Relaxed structures from a DFT study of Ni(CO)2 adsorbed on Si-terminated NiSi2(111)

They can include metastable forms and reference structures, such as a clean host or a free molecule. Learned potentials proposed many of the starting structures, and made any amorphous part.

A slab (C2Ni37O2Si72), relaxed in rev-vdW-DF2 with the first 54 atoms held:
113
Lattice="11.5344 0 0 -5.7672 9.9891 0 0 0 27.5" pbc="T T F"
Si 0 2.22 6
Si 3.845 2.22 6
Si 7.69 2.22 6
Si -1.922 5.55 6
Si 1.922 5.55 6
Si 5.767 5.55 6
Si -3.845 8.879 6
Si 0 8.879 6
Si 3.845 8.879 6
Ni 1.922 1.11 6.785
Ni 5.767 1.11 6.785
Ni 9.612 1.11 6.785
Ni 0 4.44 6.785
Ni 3.845 4.44 6.785
Ni 7.69 4.44 6.785
Ni -1.922 7.769 6.785
Ni 1.922 7.769 6.785
Ni 5.767 7.769 6.785
Si 0 0 7.57
Si 3.845 0 7.57
Si 7.69 0 7.57
Si -1.922 3.33 7.57
Si 1.922 3.33 7.57
Si 5.767 3.33 7.57
Si -3.845 6.659 7.57
Si 0 6.659 7.57
Si 3.845 6.659 7.57
Si 1.922 1.11 9.139
Si 5.767 1.11 9.139
Si 9.612 1.11 9.139
Si 0 4.44 9.139
Si 3.845 4.44 9.139
Si 7.69 4.44 9.139
Si -1.922 7.769 9.139
Si 1.922 7.769 9.139
Si 5.767 7.769 9.139
Ni 0 0 9.924
Ni 3.845 0 9.924
Ni 7.69 0 9.924
Ni -1.922 3.33 9.924
Ni 1.922 3.33 9.924
Ni 5.767 3.33 9.924
Ni -3.845 6.659 9.924
Ni 0 6.659 9.924
Ni 3.845 6.659 9.924
Si 0 2.22 10.709
Si 3.845 2.22 10.709
Si 7.69 2.22 10.709
Si -1.922 5.55 10.709
Si 1.922 5.55 10.709
Si 5.767 5.55 10.709
Si -3.845 8.879 10.709
Si 0 8.879 10.709
Si 3.845 8.879 10.709
Si -1.891 3.295 12.27
Si 1.959 3.311 12.281
Si 5.8 3.316 12.281
Si -3.819 6.638 12.273
Si 0.042 6.631 12.272
Si 3.882 6.637 12.282
Si -5.749 9.978 12.271
Si -1.895 9.982 12.272
Si 1.961 9.975 12.267
Ni -1.888 5.501 13.033
Ni -3.837 8.874 13.035
Ni 0.049 8.868 13.032
Ni 0.038 2.202 13.079
Ni 3.884 2.201 13.069
Ni 7.719 2.193 13.076
Ni 1.962 5.529 13.066
Ni 5.81 5.534 13.077
Ni 3.87 8.857 13.076
Si -1.894 7.746 13.712
Si 1.964 1.089 13.877
Si 5.801 1.083 13.877
Si 9.649 1.089 13.872
Si 0.04 4.423 13.876
Si 3.888 4.42 13.875
Si 7.729 4.412 13.872
Si 1.951 7.746 13.875
Si 5.799 7.752 13.871
Si -1.87 5.498 15.413
Si -3.804 8.853 15.417
Si 0.076 8.861 15.4
Si 0.077 2.201 15.469
Si 3.906 2.19 15.469
Si 7.742 2.186 15.465
Si 1.987 5.518 15.465
Si 5.835 5.521 15.481
Si 3.899 8.843 15.464
Ni -1.868 7.735 15.913
Ni 2.002 1.069 16.193
Ni 5.817 1.063 16.194
Ni 9.683 1.085 16.176
Ni 0.061 4.434 16.195
Ni 3.907 4.409 16.176
Ni 7.75 4.409 16.185
Ni 1.963 7.737 16.194
Ni 5.829 7.736 16.184
Si -1.861 3.316 16.898
Si 1.979 3.297 16.917
Si 5.829 3.297 16.913
Si 3.904 6.632 16.91
Si -0.052 6.711 16.938
Si -5.694 9.953 16.895
Si 1.979 9.958 16.905
Si -3.689 6.68 16.99
Si -1.847 9.824 16.957
Ni -1.951 7.706 18.355
C -2.929 8.816 19.337
C -1.262 6.445 19.404
O -3.6 9.445 20.032
O -0.921 5.64 20.156

A slab (C2Ni37O2Si72), relaxed in rev-vdW-DF2 with the first 54 atoms held:
113
Lattice="11.5344 0 0 -5.7672 9.9891 0 0 0 27.5" pbc="T T F"
Si 0 2.22 6
Si 3.845 2.22 6
Si 7.69 2.22 6
Si -1.922 5.55 6
Si 1.922 5.55 6
Si 5.767 5.55 6
Si -3.845 8.879 6
Si 0 8.879 6
Si 3.845 8.879 6
Ni 1.922 1.11 6.785
Ni 5.767 1.11 6.785
Ni 9.612 1.11 6.785
Ni 0 4.44 6.785
Ni 3.845 4.44 6.785
Ni 7.69 4.44 6.785
Ni -1.922 7.769 6.785
Ni 1.922 7.769 6.785
Ni 5.767 7.769 6.785
Si 0 0 7.57
Si 3.845 0 7.57
Si 7.69 0 7.57
Si -1.922 3.33 7.57
Si 1.922 3.33 7.57
Si 5.767 3.33 7.57
Si -3.845 6.659 7.57
Si 0 6.659 7.57
Si 3.845 6.659 7.57
Si 1.922 1.11 9.139
Si 5.767 1.11 9.139
Si 9.612 1.11 9.139
Si 0 4.44 9.139
Si 3.845 4.44 9.139
Si 7.69 4.44 9.139
Si -1.922 7.769 9.139
Si 1.922 7.769 9.139
Si 5.767 7.769 9.139
Ni 0 0 9.924
Ni 3.845 0 9.924
Ni 7.69 0 9.924
Ni -1.922 3.33 9.924
Ni 1.922 3.33 9.924
Ni 5.767 3.33 9.924
Ni -3.845 6.659 9.924
Ni 0 6.659 9.924
Ni 3.845 6.659 9.924
Si 0 2.22 10.709
Si 3.845 2.22 10.709
Si 7.69 2.22 10.709
Si -1.922 5.55 10.709
Si 1.922 5.55 10.709
Si 5.767 5.55 10.709
Si -3.845 8.879 10.709
Si 0 8.879 10.709
Si 3.845 8.879 10.709
Si -1.891 3.295 12.271
Si 1.958 3.312 12.281
Si 5.8 3.316 12.281
Si -3.818 6.637 12.273
Si 0.042 6.631 12.272
Si 3.882 6.637 12.282
Si -5.749 9.978 12.271
Si -1.894 9.982 12.272
Si 1.961 9.975 12.267
Ni -1.887 5.5 13.034
Ni -3.837 8.874 13.034
Ni 0.049 8.867 13.032
Ni 0.039 2.201 13.079
Ni 3.884 2.202 13.068
Ni 7.719 2.193 13.077
Ni 1.962 5.53 13.067
Ni 5.81 5.534 13.077
Ni 3.871 8.857 13.075
Si -1.894 7.745 13.712
Si 1.965 1.089 13.878
Si 5.801 1.082 13.878
Si 9.649 1.089 13.872
Si 0.04 4.422 13.875
Si 3.888 4.421 13.875
Si 7.729 4.412 13.872
Si 1.952 7.746 13.875
Si 5.799 7.752 13.871
Si -1.868 5.499 15.415
Si -3.806 8.853 15.415
Si 0.077 8.859 15.399
Si 0.078 2.2 15.469
Si 3.906 2.192 15.467
Si 7.741 2.187 15.466
Si 1.986 5.518 15.466
Si 5.836 5.522 15.481
Si 3.9 8.845 15.464
Ni -1.869 7.736 15.912
Ni 2.004 1.067 16.195
Ni 5.816 1.062 16.195
Ni 9.683 1.087 16.176
Ni 0.062 4.434 16.194
Ni 3.907 4.409 16.176
Ni 7.75 4.411 16.185
Ni 1.965 7.738 16.192
Ni 5.828 7.737 16.184
Si -1.861 3.316 16.896
Si 1.979 3.298 16.917
Si 5.829 3.298 16.914
Si 3.903 6.632 16.909
Si -0.05 6.712 16.946
Si -1.847 9.823 16.948
Si -5.694 9.953 16.898
Si 1.979 9.958 16.905
Si -3.691 6.685 16.991
Ni -1.945 7.699 18.355
C -1.355 6.364 19.368
C -2.815 8.869 19.37
O -1.075 5.511 20.093
O -3.42 9.534 20.093

A slab (C2Ni37O2Si72), relaxed in rev-vdW-DF2 with the first 54 atoms held:
113
Lattice="11.5344 0 0 -5.7672 9.9891 0 0 0 27.5" pbc="T T F"
Si 0 2.22 6
Si 3.845 2.22 6
Si 7.69 2.22 6
Si -1.922 5.55 6
Si 1.922 5.55 6
Si 5.767 5.55 6
Si -3.845 8.879 6
Si 0 8.879 6
Si 3.845 8.879 6
Ni 1.922 1.11 6.785
Ni 5.767 1.11 6.785
Ni 9.612 1.11 6.785
Ni 0 4.44 6.785
Ni 3.845 4.44 6.785
Ni 7.69 4.44 6.785
Ni -1.922 7.769 6.785
Ni 1.922 7.769 6.785
Ni 5.767 7.769 6.785
Si 0 0 7.57
Si 3.845 0 7.57
Si 7.69 0 7.57
Si -1.922 3.33 7.57
Si 1.922 3.33 7.57
Si 5.767 3.33 7.57
Si -3.845 6.659 7.57
Si 0 6.659 7.57
Si 3.845 6.659 7.57
Si 1.922 1.11 9.139
Si 5.767 1.11 9.139
Si 9.612 1.11 9.139
Si 0 4.44 9.139
Si 3.845 4.44 9.139
Si 7.69 4.44 9.139
Si -1.922 7.769 9.139
Si 1.922 7.769 9.139
Si 5.767 7.769 9.139
Ni 0 0 9.924
Ni 3.845 0 9.924
Ni 7.69 0 9.924
Ni -1.922 3.33 9.924
Ni 1.922 3.33 9.924
Ni 5.767 3.33 9.924
Ni -3.845 6.659 9.924
Ni 0 6.659 9.924
Ni 3.845 6.659 9.924
Si 0 2.22 10.709
Si 3.845 2.22 10.709
Si 7.69 2.22 10.709
Si -1.922 5.55 10.709
Si 1.922 5.55 10.709
Si 5.767 5.55 10.709
Si -3.845 8.879 10.709
Si 0 8.879 10.709
Si 3.845 8.879 10.709
Si -1.877 3.319 12.271
Si 1.947 3.316 12.266
Si 5.801 3.324 12.272
Si -3.815 6.642 12.281
Si 0.032 6.626 12.271
Si 3.878 6.646 12.281
Si -5.739 9.967 12.281
Si -1.9 9.962 12.272
Si 1.961 9.967 12.273
Ni 3.862 2.21 13.032
Ni 7.748 2.215 13.034
Ni 0.033 8.831 13.034
Ni 0.042 2.199 13.075
Ni -1.891 5.531 13.081
Ni 1.962 5.523 13.076
Ni 5.799 5.533 13.069
Ni -3.814 8.86 13.069
Ni 3.873 8.863 13.076
Si 5.807 1.087 13.712
Si 1.965 1.088 13.877
Si 9.653 1.093 13.87
Si 0.035 4.42 13.872
Si 3.886 4.413 13.877
Si 7.721 4.418 13.878
Si 1.958 7.743 13.87
Si -1.888 7.752 13.878
Si 5.798 7.752 13.876
Si 3.876 2.201 15.4
Si 7.761 2.194 15.414
Si 0.058 8.832 15.415
Si 0.056 2.187 15.464
Si -1.891 5.531 15.468
Si 1.98 5.519 15.465
Si 5.817 5.524 15.467
Si -3.796 8.849 15.468
Si 3.89 8.854 15.48
Ni 5.823 1.079 15.913
Ni 1.991 1.079 16.193
Ni 9.662 1.079 16.183
Ni 0.04 4.417 16.175
Ni 3.907 4.396 16.194
Ni 7.719 4.397 16.196
Ni 1.974 7.743 16.184
Ni 5.818 7.74 16.176
Ni -1.871 7.764 16.195
Si 5.799 3.166 16.945
Si -1.888 3.296 16.897
Si 1.974 3.3 16.908
Si -3.792 6.63 16.921
Si 0.047 6.647 16.895
Si 3.891 6.63 16.911
Si -5.718 9.965 16.911
Si 7.643 0.03 16.989
Si 4.002 0.055 16.95
Ni 5.888 1.038 18.355
C 6.723 2.225 19.382
C -0.429 9.668 19.359
O 7.304 2.899 20.116
O -0.683 8.8 20.074

A slab (C2Ni37O2Si72), relaxed in rev-vdW-DF2 with the first 54 atoms held:
113
Lattice="11.5344 0 0 -5.7672 9.9891 0 0 0 27.5" pbc="T T F"
Si 0 2.22 6
Si 3.845 2.22 6
Si 7.69 2.22 6
Si -1.922 5.55 6
Si 1.922 5.55 6
Si 5.767 5.55 6
Si -3.845 8.879 6
Si 0 8.879 6
Si 3.845 8.879 6
Ni 1.922 1.11 6.785
Ni 5.767 1.11 6.785
Ni 9.612 1.11 6.785
Ni 0 4.44 6.785
Ni 3.845 4.44 6.785
Ni 7.69 4.44 6.785
Ni -1.922 7.769 6.785
Ni 1.922 7.769 6.785
Ni 5.767 7.769 6.785
Si 0 0 7.57
Si 3.845 0 7.57
Si 7.69 0 7.57
Si -1.922 3.33 7.57
Si 1.922 3.33 7.57
Si 5.767 3.33 7.57
Si -3.845 6.659 7.57
Si 0 6.659 7.57
Si 3.845 6.659 7.57
Si 1.922 1.11 9.139
Si 5.767 1.11 9.139
Si 9.612 1.11 9.139
Si 0 4.44 9.139
Si 3.845 4.44 9.139
Si 7.69 4.44 9.139
Si -1.922 7.769 9.139
Si 1.922 7.769 9.139
Si 5.767 7.769 9.139
Ni 0 0 9.924
Ni 3.845 0 9.924
Ni 7.69 0 9.924
Ni -1.922 3.33 9.924
Ni 1.922 3.33 9.924
Ni 5.767 3.33 9.924
Ni -3.845 6.659 9.924
Ni 0 6.659 9.924
Ni 3.845 6.659 9.924
Si 0 2.22 10.709
Si 3.845 2.22 10.709
Si 7.69 2.22 10.709
Si -1.922 5.55 10.709
Si 1.922 5.55 10.709
Si 5.767 5.55 10.709
Si -3.845 8.879 10.709
Si 0 8.879 10.709
Si 3.845 8.879 10.709
Si -1.892 3.312 12.281
Si 1.955 3.296 12.271
Si 5.8 3.316 12.281
Si -3.817 6.638 12.281
Si 0.022 6.633 12.272
Si 3.884 6.637 12.273
Si -5.722 9.978 12.271
Si -1.898 9.975 12.266
Si 1.957 9.983 12.272
Ni 1.956 5.501 13.034
Ni 0.018 8.869 13.032
Ni 3.903 8.874 13.034
Ni 0.031 2.201 13.081
Ni 3.885 2.193 13.076
Ni 7.721 2.203 13.069
Ni -1.892 5.53 13.069
Ni 5.795 5.533 13.076
Ni -3.802 8.858 13.075
Si 1.962 7.746 13.712
Si 1.957 1.09 13.872
Si 5.808 1.083 13.877
Si 9.644 1.089 13.878
Si 0.034 4.422 13.878
Si 3.88 4.413 13.87
Si 7.721 4.422 13.876
Si -1.879 7.747 13.877
Si 5.808 7.753 13.87
Si 1.98 5.501 15.415
Si 0.032 8.86 15.4
Si 3.917 8.853 15.414
Si 0.032 2.201 15.468
Si 3.903 2.189 15.465
Si 7.74 2.194 15.467
Si -1.874 5.519 15.468
Si 5.813 5.524 15.48
Si -3.789 8.846 15.464
Ni 1.978 7.738 15.913
Ni 1.962 1.087 16.175
Ni 5.83 1.065 16.194
Ni 9.642 1.067 16.195
Ni 0.051 4.435 16.195
Ni 3.897 4.413 16.184
Ni 7.74 4.41 16.176
Ni -1.853 7.738 16.194
Ni 5.817 7.739 16.183
Si -1.87 3.3 16.921
Si 1.97 3.317 16.895
Si 5.813 3.3 16.911
Si -3.796 6.635 16.911
Si 0.158 6.714 16.95
Si 1.954 9.825 16.946
Si -5.733 9.955 16.896
Si -1.871 9.96 16.908
Si 3.798 6.688 16.989
Ni 2.045 7.697 18.355
C 1.489 6.342 19.362
C 2.891 8.88 19.378
O 1.232 5.477 20.079
O 3.48 9.55 20.108

A slab (C2Ni37O2Si72), relaxed in rev-vdW-DF2 with the first 54 atoms held:
113
Lattice="11.5344 0 0 -5.7672 9.9891 0 0 0 27.5" pbc="T T F"
Si 0 2.22 6
Si 3.845 2.22 6
Si 7.69 2.22 6
Si -1.922 5.55 6
Si 1.922 5.55 6
Si 5.767 5.55 6
Si -3.845 8.879 6
Si 0 8.879 6
Si 3.845 8.879 6
Ni 1.922 1.11 6.785
Ni 5.767 1.11 6.785
Ni 9.612 1.11 6.785
Ni 0 4.44 6.785
Ni 3.845 4.44 6.785
Ni 7.69 4.44 6.785
Ni -1.922 7.769 6.785
Ni 1.922 7.769 6.785
Ni 5.767 7.769 6.785
Si 0 0 7.57
Si 3.845 0 7.57
Si 7.69 0 7.57
Si -1.922 3.33 7.57
Si 1.922 3.33 7.57
Si 5.767 3.33 7.57
Si -3.845 6.659 7.57
Si 0 6.659 7.57
Si 3.845 6.659 7.57
Si 1.922 1.11 9.139
Si 5.767 1.11 9.139
Si 9.612 1.11 9.139
Si 0 4.44 9.139
Si 3.845 4.44 9.139
Si 7.69 4.44 9.139
Si -1.922 7.769 9.139
Si 1.922 7.769 9.139
Si 5.767 7.769 9.139
Ni 0 0 9.924
Ni 3.845 0 9.924
Ni 7.69 0 9.924
Ni -1.922 3.33 9.924
Ni 1.922 3.33 9.924
Ni 5.767 3.33 9.924
Ni -3.845 6.659 9.924
Ni 0 6.659 9.924
Ni 3.845 6.659 9.924
Si 0 2.22 10.709
Si 3.845 2.22 10.709
Si 7.69 2.22 10.709
Si -1.922 5.55 10.709
Si 1.922 5.55 10.709
Si 5.767 5.55 10.709
Si -3.845 8.879 10.709
Si 0 8.879 10.709
Si 3.845 8.879 10.709
Si -1.89 3.296 12.271
Si 1.955 3.316 12.281
Si 5.797 3.312 12.281
Si -3.822 6.633 12.272
Si 0.039 6.637 12.273
Si 3.873 6.638 12.281
Si -5.743 9.975 12.266
Si -1.888 9.983 12.272
Si 1.967 9.978 12.271
Ni -1.889 5.501 13.034
Ni -3.827 8.869 13.032
Ni 0.058 8.874 13.034
Ni 0.04 2.193 13.075
Ni 3.876 2.203 13.069
Ni 7.721 2.202 13.081
Ni 1.95 5.533 13.076
Ni 5.797 5.53 13.069
Ni 3.887 8.858 13.075
Si -1.883 7.746 13.712
Si 1.963 1.083 13.877
Si 5.799 1.089 13.878
Si 9.647 1.09 13.872
Si 0.035 4.413 13.87
Si 3.876 4.422 13.876
Si 7.724 4.423 13.878
Si 5.81 7.747 13.877
Si 1.963 7.752 13.87
Si -1.865 5.501 15.415
Si -3.813 8.861 15.4
Si 0.071 8.853 15.415
Si 0.057 2.188 15.464
Si 3.895 2.193 15.467
Si 7.721 2.201 15.468
Si 1.968 5.523 15.48
Si 5.815 5.519 15.467
Si 3.9 8.845 15.464
Ni -1.867 7.737 15.913
Ni 1.984 1.066 16.194
Ni 5.797 1.068 16.195
Ni 9.651 1.087 16.175
Ni 0.051 4.412 16.183
Ni 3.895 4.41 16.176
Ni 7.741 4.435 16.195
Ni 1.972 7.738 16.184
Ni 5.836 7.738 16.194
Si -1.876 3.317 16.896
Si 1.968 3.3 16.911
Si 5.819 3.3 16.921
Si 3.894 6.635 16.911
Si -3.688 6.714 16.948
Si -1.891 9.826 16.948
Si -5.716 9.96 16.908
Si 1.957 9.955 16.896
Si -0.048 6.687 16.989
Ni -1.8 7.698 18.355
C -2.381 6.36 19.37
C -0.927 8.867 19.369
O -2.655 5.504 20.093
O -0.321 9.529 20.093
